Relaxed structures from a DFT study of NiAl (Pm-3m); under a constant hydrostatic tension of 2 GPa, in tension along [111]

They can include metastable forms, forms that only their symmetry keeps from distorting, and reference structures, such as a clean host or a free molecule. Many lattices were held, and may come from another functional.

The crystal (NiAl), relaxed in r2SCAN with the lattice free, under a hydrostatic tension of 2 GPa:
{"group": "Pm-3m", "cell": {"a": 2.871}, "sites": [["Al", "1b", 0.5, 0.5, 0.5], ["Ni", "1a", 0, 0, 0]]}

The crystal (NiAl), relaxed in r2SCAN with its tensile strain held at 1% and its other strains free, under a hydrostatic tension of 2 GPa:
{"group": "R-3m", "cell": {"a": 4.053, "c": 5.023}, "sites": [["Al", "3b", 0, 0, 0.5], ["Ni", "3a", 0, 0, 0]]}

The crystal (NiAl), relaxed in r2SCAN with its tensile strain held at 2.5% and its other strains free, under a hydrostatic tension of 2 GPa:
{"group": "R-3m", "cell": {"a": 4.041, "c": 5.098}, "sites": [["Al", "3b", 0, 0, 0.5], ["Ni", "3a", 0, 0, 0]]}

The crystal (NiAl), relaxed in r2SCAN with its tensile strain held at 5% and its other strains free, under a hydrostatic tension of 2 GPa:
{"group": "R-3m", "cell": {"a": 4.022, "c": 5.222}, "sites": [["Al", "3b", 0, 0, 0.5], ["Ni", "3a", 0, 0, 0]]}

The crystal (NiAl), relaxed in r2SCAN with its tensile strain held at 7.5% and its other strains free, under a hydrostatic tension of 2 GPa:
{"group": "R-3m", "cell": {"a": 4.004, "c": 5.346}, "sites": [["Al", "3b", 0, 0, 0.5], ["Ni", "3a", 0, 0, 0]]}

The crystal (NiAl), relaxed in r2SCAN with its tensile strain held at 10% and its other strains free, under a hydrostatic tension of 2 GPa:
{"group": "R-3m", "cell": {"a": 3.984, "c": 5.471}, "sites": [["Al", "3b", 0, 0, 0.5], ["Ni", "3a", 0, 0, 0]]}

The crystal (NiAl), relaxed in r2SCAN with its tensile strain held at 12.5% and its other strains free, under a hydrostatic tension of 2 GPa:
{"group": "R-3m", "cell": {"a": 3.966, "c": 5.595}, "sites": [["Al", "3b", 0, 0, 0.5], ["Ni", "3a", 0, 0, 0]]}

The crystal (NiAl), relaxed in r2SCAN with its tensile strain held at 15% and its other strains free, under a hydrostatic tension of 2 GPa:
{"group": "R-3m", "cell": {"a": 3.945, "c": 5.719}, "sites": [["Al", "3b", 0, 0, 0.5], ["Ni", "3a", 0, 0, 0]]}

The crystal (NiAl), relaxed in r2SCAN with its tensile strain held at 17.5% and its other strains free, under a hydrostatic tension of 2 GPa:
{"group": "R-3m", "cell": {"a": 3.926, "c": 5.844}, "sites": [["Al", "3b", 0, 0, 0.5], ["Ni", "3a", 0, 0, 0]]}

The crystal (NiAl), relaxed in r2SCAN with its tensile strain held at 20% and its other strains free, under a hydrostatic tension of 2 GPa:
{"group": "R-3m", "cell": {"a": 3.907, "c": 5.968}, "sites": [["Al", "3b", 0, 0, 0.5], ["Ni", "3a", 0, 0, 0]]}

The crystal (NiAl), relaxed in r2SCAN with its tensile strain held at 22.5% and its other strains free, under a hydrostatic tension of 2 GPa:
{"group": "R-3m", "cell": {"a": 3.888, "c": 6.092}, "sites": [["Al", "3b", 0, 0, 0.5], ["Ni", "3a", 0, 0, 0]]}

The crystal (NiAl), relaxed in r2SCAN with its tensile strain held at 27.5% and its other strains free, under a hydrostatic tension of 2 GPa:
{"group": "R-3m", "cell": {"a": 3.854, "c": 6.341}, "sites": [["Al", "3b", 0, 0, 0.5], ["Ni", "3a", 0, 0, 0]]}

The crystal (NiAl), relaxed in r2SCAN with its tensile strain held at 30% and its other strains free, under a hydrostatic tension of 2 GPa:
{"group": "R-3m", "cell": {"a": 3.835, "c": 6.465}, "sites": [["Al", "3b", 0, 0, 0.5], ["Ni", "3a", 0, 0, 0]]}

The crystal (NiAl), relaxed in r2SCAN with its tensile strain held at 25% and its other strains free, under a hydrostatic tension of 2 GPa:
{"group": "R-3m", "cell": {"a": 3.87, "c": 6.217}, "sites": [["Al", "3b", 0, 0, 0.5], ["Ni", "3a", 0, 0, 0]]}

The crystal (NiAl), relaxed in PBEsol with the lattice free, under a hydrostatic tension of 2 GPa:
{"group": "Pm-3m", "cell": {"a": 2.876}, "sites": [["Al", "1b", 0.5, 0.5, 0.5], ["Ni", "1a", 0, 0, 0]]}

The crystal (NiAl), relaxed in PBEsol with its tensile strain held at 1% and its other strains free, under a hydrostatic tension of 2 GPa:
{"group": "R-3m", "cell": {"a": 4.058, "c": 5.03}, "sites": [["Al", "3b", 0, 0, 0.5], ["Ni", "3a", 0, 0, 0]]}

The crystal (NiAl), relaxed in PBEsol with its tensile strain held at 2.5% and its other strains free, under a hydrostatic tension of 2 GPa:
{"group": "R-3m", "cell": {"a": 4.046, "c": 5.105}, "sites": [["Al", "3b", 0, 0, 0.5], ["Ni", "3a", 0, 0, 0]]}

The crystal (NiAl), relaxed in PBEsol with its tensile strain held at 5% and its other strains free, under a hydrostatic tension of 2 GPa:
{"group": "R-3m", "cell": {"a": 4.026, "c": 5.23}, "sites": [["Al", "3b", 0, 0, 0.5], ["Ni", "3a", 0, 0, 0]]}

The crystal (NiAl), relaxed in PBEsol with its tensile strain held at 7.5% and its other strains free, under a hydrostatic tension of 2 GPa:
{"group": "R-3m", "cell": {"a": 4.006, "c": 5.354}, "sites": [["Al", "3b", 0, 0, 0.5], ["Ni", "3a", 0, 0, 0]]}

The crystal (NiAl), relaxed in PBEsol with its tensile strain held at 10% and its other strains free, under a hydrostatic tension of 2 GPa:
{"group": "R-3m", "cell": {"a": 3.986, "c": 5.479}, "sites": [["Al", "3b", 0, 0, 0.5], ["Ni", "3a", 0, 0, 0]]}

The crystal (NiAl), relaxed in PBEsol with its tensile strain held at 12.5% and its other strains free, under a hydrostatic tension of 2 GPa:
{"group": "R-3m", "cell": {"a": 3.966, "c": 5.603}, "sites": [["Al", "3b", 0, 0, 0.5], ["Ni", "3a", 0, 0, 0]]}

The crystal (NiAl), relaxed in PBEsol with its tensile strain held at 15% and its other strains free, under a hydrostatic tension of 2 GPa:
{"group": "R-3m", "cell": {"a": 3.945, "c": 5.728}, "sites": [["Al", "3b", 0, 0, 0.5], ["Ni", "3a", 0, 0, 0]]}

The crystal (NiAl), relaxed in PBEsol with its tensile strain held at 17.5% and its other strains free, under a hydrostatic tension of 2 GPa:
{"group": "R-3m", "cell": {"a": 3.924, "c": 5.852}, "sites": [["Al", "3b", 0, 0, 0.5], ["Ni", "3a", 0, 0, 0]]}

The crystal (NiAl), relaxed in PBEsol with its tensile strain held at 20% and its other strains free, under a hydrostatic tension of 2 GPa:
{"group": "R-3m", "cell": {"a": 3.905, "c": 5.977}, "sites": [["Al", "3b", 0, 0, 0.5], ["Ni", "3a", 0, 0, 0]]}

The crystal (NiAl), relaxed in PBEsol with its tensile strain held at 22.5% and its other strains free, under a hydrostatic tension of 2 GPa:
{"group": "R-3m", "cell": {"a": 3.886, "c": 6.101}, "sites": [["Al", "3b", 0, 0, 0.5], ["Ni", "3a", 0, 0, 0]]}

The crystal (NiAl), relaxed in PBEsol with its tensile strain held at 27.5% and its other strains free, under a hydrostatic tension of 2 GPa:
{"group": "R-3m", "cell": {"a": 3.849, "c": 6.35}, "sites": [["Al", "3b", 0, 0, 0.5], ["Ni", "3a", 0, 0, 0]]}

The crystal (NiAl), relaxed in PBEsol with its tensile strain held at 30% and its other strains free, under a hydrostatic tension of 2 GPa:
{"group": "R-3m", "cell": {"a": 3.831, "c": 6.475}, "sites": [["Al", "3b", 0, 0, 0.5], ["Ni", "3a", 0, 0, 0]]}

The crystal (NiAl), relaxed in PBEsol with its tensile strain held at 25% and its other strains free, under a hydrostatic tension of 2 GPa:
{"group": "R-3m", "cell": {"a": 3.868, "c": 6.226}, "sites": [["Al", "3b", 0, 0, 0.5], ["Ni", "3a", 0, 0, 0]]}

The crystal (NiAl), relaxed in RPBE with the lattice free, under a hydrostatic tension of 2 GPa:
{"group": "Pm-3m", "cell": {"a": 2.929}, "sites": [["Al", "1b", 0.5, 0.5, 0.5], ["Ni", "1a", 0, 0, 0]]}

The crystal (NiAl), relaxed in RPBE with its tensile strain held at 1% and its other strains free, under a hydrostatic tension of 2 GPa:
{"group": "R-3m", "cell": {"a": 4.134, "c": 5.125}, "sites": [["Al", "3b", 0, 0, 0.5], ["Ni", "3a", 0, 0, 0]]}

The crystal (NiAl), relaxed in RPBE with its tensile strain held at 2.5% and its other strains free, under a hydrostatic tension of 2 GPa:
{"group": "R-3m", "cell": {"a": 4.122, "c": 5.201}, "sites": [["Al", "3b", 0, 0, 0.5], ["Ni", "3a", 0, 0, 0]]}

The crystal (NiAl), relaxed in RPBE with its tensile strain held at 5% and its other strains free, under a hydrostatic tension of 2 GPa:
{"group": "R-3m", "cell": {"a": 4.101, "c": 5.328}, "sites": [["Al", "3b", 0, 0, 0.5], ["Ni", "3a", 0, 0, 0]]}

The crystal (NiAl), relaxed in RPBE with its tensile strain held at 7.5% and its other strains free, under a hydrostatic tension of 2 GPa:
{"group": "R-3m", "cell": {"a": 4.083, "c": 5.454}, "sites": [["Al", "3b", 0, 0, 0.5], ["Ni", "3a", 0, 0, 0]]}

The crystal (NiAl), relaxed in RPBE with its tensile strain held at 10% and its other strains free, under a hydrostatic tension of 2 GPa:
{"group": "R-3m", "cell": {"a": 4.062, "c": 5.581}, "sites": [["Al", "3b", 0, 0, 0.5], ["Ni", "3a", 0, 0, 0]]}

The crystal (NiAl), relaxed in RPBE with its tensile strain held at 12.5% and its other strains free, under a hydrostatic tension of 2 GPa:
{"group": "R-3m", "cell": {"a": 4.042, "c": 5.708}, "sites": [["Al", "3b", 0, 0, 0.5], ["Ni", "3a", 0, 0, 0]]}

The crystal (NiAl), relaxed in RPBE with its tensile strain held at 15% and its other strains free, under a hydrostatic tension of 2 GPa:
{"group": "R-3m", "cell": {"a": 4.021, "c": 5.835}, "sites": [["Al", "3b", 0, 0, 0.5], ["Ni", "3a", 0, 0, 0]]}

The crystal (NiAl), relaxed in RPBE with its tensile strain held at 17.5% and its other strains free, under a hydrostatic tension of 2 GPa:
{"group": "R-3m", "cell": {"a": 4.001, "c": 5.962}, "sites": [["Al", "3b", 0, 0, 0.5], ["Ni", "3a", 0, 0, 0]]}

The crystal (NiAl), relaxed in RPBE with its tensile strain held at 20% and its other strains free, under a hydrostatic tension of 2 GPa:
{"group": "R-3m", "cell": {"a": 3.982, "c": 6.089}, "sites": [["Al", "3b", 0, 0, 0.5], ["Ni", "3a", 0, 0, 0]]}

The crystal (NiAl), relaxed in RPBE with its tensile strain held at 22.5% and its other strains free, under a hydrostatic tension of 2 GPa:
{"group": "R-3m", "cell": {"a": 3.962, "c": 6.215}, "sites": [["Al", "3b", 0, 0, 0.5], ["Ni", "3a", 0, 0, 0]]}

The crystal (NiAl), relaxed in RPBE with its tensile strain held at 27.5% and its other strains free, under a hydrostatic tension of 2 GPa:
{"group": "R-3m", "cell": {"a": 3.926, "c": 6.469}, "sites": [["Al", "3b", 0, 0, 0.5], ["Ni", "3a", 0, 0, 0]]}

The crystal (NiAl), relaxed in RPBE with its tensile strain held at 30% and its other strains free, under a hydrostatic tension of 2 GPa:
{"group": "R-3m", "cell": {"a": 3.908, "c": 6.596}, "sites": [["Al", "3b", 0, 0, 0.5], ["Ni", "3a", 0, 0, 0]]}

The crystal (NiAl), relaxed in RPBE with its tensile strain held at 25% and its other strains free, under a hydrostatic tension of 2 GPa:
{"group": "R-3m", "cell": {"a": 3.944, "c": 6.342}, "sites": [["Al", "3b", 0, 0, 0.5], ["Ni", "3a", 0, 0, 0]]}
